Relaxed structures: Ir(111) on VN(110) (rock salt structure)

The metal film is strained to fit the substrate, and the learned potential PET-MAD placed it. DFT then relaxed the substrate's upper half and the film's two nearest planes, with the rest of the film rigid.

The interface (52 Ir, 42 N and 42 V atoms), relaxed in r2SCAN+rVV10:
136
Lattice="-5.788 4.0927 0 -8.682 -8.1855 0 0 0 26.9843" pbc="T T F"
N -13.018 -4.092 5.5
N -10.124 -4.092 5.5
N -7.23 -4.091 5.5
N -10.124 0.001 5.5
N -7.23 0.001 5.5
N -4.336 0.001 5.5
N -1.442 0.001 5.5
V -10.125 -6.138 5.753
V -7.231 -6.138 5.753
V -10.125 -2.046 5.753
V -7.231 -2.046 5.753
V -4.337 -2.046 5.753
V -7.231 2.047 5.753
V -4.337 2.047 5.753
V -14.462 -4.096 6.801
V -11.568 -4.096 6.801
V -8.674 -4.096 6.801
V -5.78 -4.096 6.801
V -8.674 -0.004 6.801
V -5.78 -0.004 6.801
V -2.886 -0.004 6.801
N -8.679 -6.143 6.971
N -11.573 -2.05 6.971
N -8.679 -2.05 6.971
N -5.785 -2.05 6.971
N -2.891 -2.05 6.971
N -5.785 2.043 6.971
N -2.891 2.043 6.971
V -10.129 -6.139 8.433
V -7.235 -6.139 8.433
N -13.023 -4.093 8.433
N -10.129 -4.093 8.433
N -7.235 -4.093 8.433
N -4.341 -4.093 8.433
V -10.129 -2.046 8.433
V -7.235 -2.046 8.433
V -4.341 -2.046 8.433
N -7.235 0 8.433
N -4.341 0 8.433
N -1.447 0 8.433
V -7.235 2.046 8.433
V -4.341 2.046 8.433
N -8.675 -6.168 9.827
V -5.781 -4.149 9.848
N -11.588 -2.104 9.83
V -2.885 -0.189 9.8
V -5.799 -0.115 9.819
V -8.674 0.085 9.809
N -2.88 1.942 9.841
V -11.561 -4.231 9.883
V -8.753 -4.084 9.904
N -5.769 -2.095 9.917
N -2.893 -2.091 9.938
N -8.695 -2.015 9.857
N -5.776 1.957 9.857
V -5.799 3.956 9.864
V -10.088 -6.075 11.327
N -12.997 -4.083 11.286
N -7.28 -4.086 11.307
N -4.385 -4.054 11.327
N -10.155 -4.027 11.322
N -4.314 -0.061 11.318
N -7.236 -0.016 11.334
N -1.414 -0.004 11.277
V -4.276 2.046 11.339
V -7.229 -6.052 11.359
V -7.295 -2.115 11.402
V -10.278 -1.936 11.395
V -7.077 2.045 11.425
V -4.443 -2.093 11.587
V -2.809 -0.102 12.626
V -8.726 0.017 12.617
V -5.746 0.05 12.62
V -5.733 3.919 12.613
N -8.676 -6.187 12.709
V -11.562 -4.312 12.651
V -8.739 -4.198 12.687
V -5.877 -4.021 12.687
N -2.768 -2.104 12.745
N -11.651 -2.003 12.741
N -8.809 -1.998 12.707
N -2.82 1.946 12.728
N -5.965 -1.955 12.816
N -5.629 1.988 12.805
Ir -9.046 -1.484 14.722
Ir -8.668 -6.136 14.764
Ir -10.217 -3.94 14.848
Ir -11.749 -1.76 14.756
Ir -6.391 -1.185 14.767
Ir -8.026 1.167 14.769
Ir -5.365 1.478 14.805
Ir -2.688 1.759 14.776
Ir -12.921 -4.227 14.857
Ir -7.519 -3.659 14.875
Ir -4.841 -3.35 14.899
Ir -3.782 -0.729 14.906
Ir -1.131 -0.427 14.883
Ir -9.923 -7.075 17.039
Ir -7.248 -6.769 17.033
Ir -10.364 -2.373 17.028
Ir -7.698 -2.056 17.034
Ir -9.25 0.123 17.044
Ir -6.604 0.461 17.001
Ir -3.927 0.792 17.042
Ir -11.486 -4.903 17.06
Ir -8.81 -4.597 17.06
Ir -6.131 -4.284 17.064
Ir -5.037 -1.751 17.073
Ir -2.373 -1.424 17.084
Ir -5.487 2.979 17.076
Ir -8.504 -7.728 19.235
Ir -10.062 -5.524 19.235
Ir -7.39 -5.209 19.235
Ir -11.62 -3.32 19.235
Ir -8.949 -3.005 19.235
Ir -6.277 -2.691 19.235
Ir -3.606 -2.376 19.235
Ir -10.507 -0.802 19.235
Ir -7.836 -0.487 19.235
Ir -5.164 -0.172 19.235
Ir -2.493 0.143 19.235
Ir -6.723 2.032 19.235
Ir -4.051 2.347 19.235
Ir -8.652 -6.154 21.449
Ir -12.882 -4.265 21.449
Ir -10.21 -3.95 21.449
Ir -7.539 -3.635 21.449
Ir -4.868 -3.32 21.449
Ir -11.769 -1.746 21.449
Ir -9.097 -1.431 21.449
Ir -6.426 -1.116 21.449
Ir -3.754 -0.802 21.449
Ir -1.083 -0.487 21.449
Ir -7.984 1.087 21.449
Ir -5.313 1.402 21.449
Ir -2.641 1.717 21.449

The substrate's slab alone (42 N and 42 V atoms), relaxed in r2SCAN+rVV10:
84
Lattice="-5.788 4.0927 0 -8.682 -8.1855 0 0 0 26.9843" pbc="T T F"
N -13.018 -4.092 5.5
N -10.124 -4.092 5.5
N -7.23 -4.091 5.5
N -10.124 0.001 5.5
N -7.23 0.001 5.5
N -4.336 0.001 5.5
N -1.442 0.001 5.5
V -10.125 -6.138 5.753
V -7.231 -6.138 5.753
V -10.125 -2.046 5.753
V -7.231 -2.046 5.753
V -4.337 -2.046 5.753
V -7.231 2.047 5.753
V -4.337 2.047 5.753
V -14.462 -4.096 6.801
V -11.568 -4.096 6.801
V -8.674 -4.096 6.801
V -5.78 -4.096 6.801
V -8.674 -0.004 6.801
V -5.78 -0.004 6.801
V -2.886 -0.004 6.801
N -8.679 -6.143 6.971
N -11.573 -2.05 6.971
N -8.679 -2.05 6.971
N -5.785 -2.05 6.971
N -2.891 -2.05 6.971
N -5.785 2.043 6.971
N -2.891 2.043 6.971
V -10.129 -6.139 8.433
V -7.235 -6.139 8.433
N -13.023 -4.093 8.433
N -10.129 -4.093 8.433
N -7.235 -4.093 8.433
N -4.341 -4.093 8.433
V -10.129 -2.046 8.433
V -7.235 -2.046 8.433
V -4.341 -2.046 8.433
N -7.235 0 8.433
N -4.341 0 8.433
N -1.447 0 8.433
V -7.235 2.046 8.433
V -4.341 2.046 8.433
V -8.681 -8.169 9.803
V -8.673 -4.231 9.8
V -5.793 -4.213 9.796
V -11.592 -3.992 9.814
V -2.88 -0.13 9.796
V -8.682 0.119 9.805
V -5.792 0.108 9.79
N -8.676 -6.183 9.921
N -11.583 -2.052 9.926
N -8.7 -2.051 9.863
N -5.768 -2.046 9.873
N -2.887 -2.05 9.928
N -2.885 2.035 9.854
N -5.795 2.087 9.913
N -10.126 -4.108 11.301
N -7.237 -4.146 11.315
N -4.349 -4.09 11.303
N -13.005 -4.046 11.332
N -7.238 0.017 11.305
N -4.344 0.008 11.297
N -1.464 -0.038 11.327
V -7.243 -2.067 11.381
V -4.25 2.083 11.415
V -10.224 -6.17 11.457
V -10.05 -2.056 11.482
V -4.426 -2.038 11.517
V -7.224 -6.138 11.717
V -7.254 2.028 11.655
V -8.695 -3.966 12.54
V -5.786 -3.874 12.548
V -8.692 -0.187 12.536
V -5.785 -0.018 12.536
V -5.789 3.996 12.533
V -11.543 -4.292 12.56
V -2.922 0.174 12.556
N -11.531 -2.046 12.741
N -2.932 -2.048 12.728
N -8.725 -6.156 12.772
N -5.744 2.016 12.821
N -8.657 -2.069 12.894
N -5.833 -1.961 12.88
N -2.902 2.031 12.957

The substrate's slab alone (42 N and 42 V atoms), relaxed in r2SCAN+rVV10:
84
Lattice="-5.788 4.0927 0 -8.682 -8.1855 0 0 0 26.9843" pbc="T T F"
N -13.018 -4.092 5.5
N -10.124 -4.092 5.5
N -7.23 -4.091 5.5
N -10.124 0.001 5.5
N -7.23 0.001 5.5
N -4.336 0.001 5.5
N -1.442 0.001 5.5
V -10.125 -6.138 5.753
V -7.231 -6.138 5.753
V -10.125 -2.046 5.753
V -7.231 -2.046 5.753
V -4.337 -2.046 5.753
V -7.231 2.047 5.753
V -4.337 2.047 5.753
V -14.462 -4.096 6.801
V -11.568 -4.096 6.801
V -8.674 -4.096 6.801
V -5.78 -4.096 6.801
V -8.674 -0.004 6.801
V -5.78 -0.004 6.801
V -2.886 -0.004 6.801
N -8.679 -6.143 6.971
N -11.573 -2.05 6.971
N -8.679 -2.05 6.971
N -5.785 -2.05 6.971
N -2.891 -2.05 6.971
N -5.785 2.043 6.971
N -2.891 2.043 6.971
V -10.129 -6.139 8.433
V -7.235 -6.139 8.433
N -13.023 -4.093 8.433
N -10.129 -4.093 8.433
N -7.235 -4.093 8.433
N -4.341 -4.093 8.433
V -10.129 -2.046 8.433
V -7.235 -2.046 8.433
V -4.341 -2.046 8.433
N -7.235 0 8.433
N -4.341 0 8.433
N -1.447 0 8.433
V -7.235 2.046 8.433
V -4.341 2.046 8.433
V -11.575 -4.099 9.808
V -8.681 -4.099 9.808
V -5.787 -4.099 9.808
V -8.681 -0.007 9.808
V -5.787 -0.006 9.808
V -2.893 -0.006 9.808
V -5.787 4.086 9.808
N -8.683 -6.144 9.898
N -11.577 -2.051 9.898
N -8.683 -2.051 9.898
N -5.789 -2.051 9.898
N -2.895 -2.051 9.898
N -5.789 2.042 9.898
N -2.895 2.042 9.898
N -13.025 -4.097 11.313
N -10.131 -4.097 11.313
N -7.237 -4.097 11.313
N -10.131 -0.004 11.313
N -7.237 -0.004 11.313
N -4.343 -0.004 11.313
N -1.449 -0.004 11.313
V -10.134 -6.143 11.513
V -7.241 -6.143 11.513
V -10.134 -2.05 11.513
V -7.241 -2.05 11.513
V -4.346 -2.05 11.513
V -7.241 2.043 11.513
V -4.346 2.043 11.513
V -11.579 -4.096 12.534
V -8.685 -4.096 12.534
V -5.791 -4.096 12.534
V -8.685 -0.003 12.534
V -5.791 -0.003 12.534
V -2.897 -0.003 12.534
V -0.003 -0.003 12.534
N -8.686 -6.142 12.807
N -11.58 -2.049 12.807
N -8.686 -2.049 12.807
N -5.792 -2.049 12.807
N -2.898 -2.049 12.807
N -5.792 2.044 12.807
N -2.898 2.044 12.807

The strained film alone (52 Ir atoms), relaxed in r2SCAN+rVV10:
52
Lattice="-5.788 4.0927 0 -8.682 -8.1855 0 0 0 26.9843" pbc="T T F"
Ir -9.572 -6.623 14.96
Ir -6.9 -6.309 14.96
Ir -11.13 -4.42 14.96
Ir -8.459 -4.105 14.96
Ir -5.787 -3.79 14.96
Ir -10.017 -1.901 14.96
Ir -7.346 -1.586 14.96
Ir -4.674 -1.271 14.96
Ir -2.003 -0.957 14.96
Ir -8.904 0.618 14.96
Ir -6.232 0.932 14.96
Ir -3.561 1.247 14.96
Ir -5.119 3.451 14.96
Ir -8.15 -7.258 17.135
Ir -12.379 -5.369 17.135
Ir -9.708 -5.054 17.135
Ir -7.037 -4.74 17.135
Ir -11.266 -2.851 17.135
Ir -8.595 -2.536 17.135
Ir -5.924 -2.221 17.135
Ir -3.252 -1.906 17.135
Ir -10.153 -0.332 17.135
Ir -7.482 -0.017 17.135
Ir -4.811 0.298 17.135
Ir -2.139 0.613 17.135
Ir -6.369 2.501 17.135
Ir -10.958 -6.007 19.311
Ir -8.286 -5.692 19.311
Ir -12.516 -3.803 19.311
Ir -9.845 -3.489 19.311
Ir -7.173 -3.174 19.311
Ir -4.502 -2.859 19.311
Ir -11.403 -1.285 19.311
Ir -8.732 -0.97 19.311
Ir -6.06 -0.655 19.311
Ir -3.389 -0.34 19.311
Ir -0.717 -0.025 19.311
Ir -7.618 1.549 19.311
Ir -4.947 1.864 19.311
Ir -9.548 -6.637 21.525
Ir -6.877 -6.322 21.525
Ir -11.106 -4.433 21.525
Ir -8.435 -4.118 21.525
Ir -5.764 -3.803 21.525
Ir -9.993 -1.914 21.525
Ir -7.322 -1.6 21.525
Ir -4.65 -1.285 21.525
Ir -1.979 -0.97 21.525
Ir -8.88 0.604 21.525
Ir -6.209 0.919 21.525
Ir -3.537 1.234 21.525
Ir -5.096 3.438 21.525
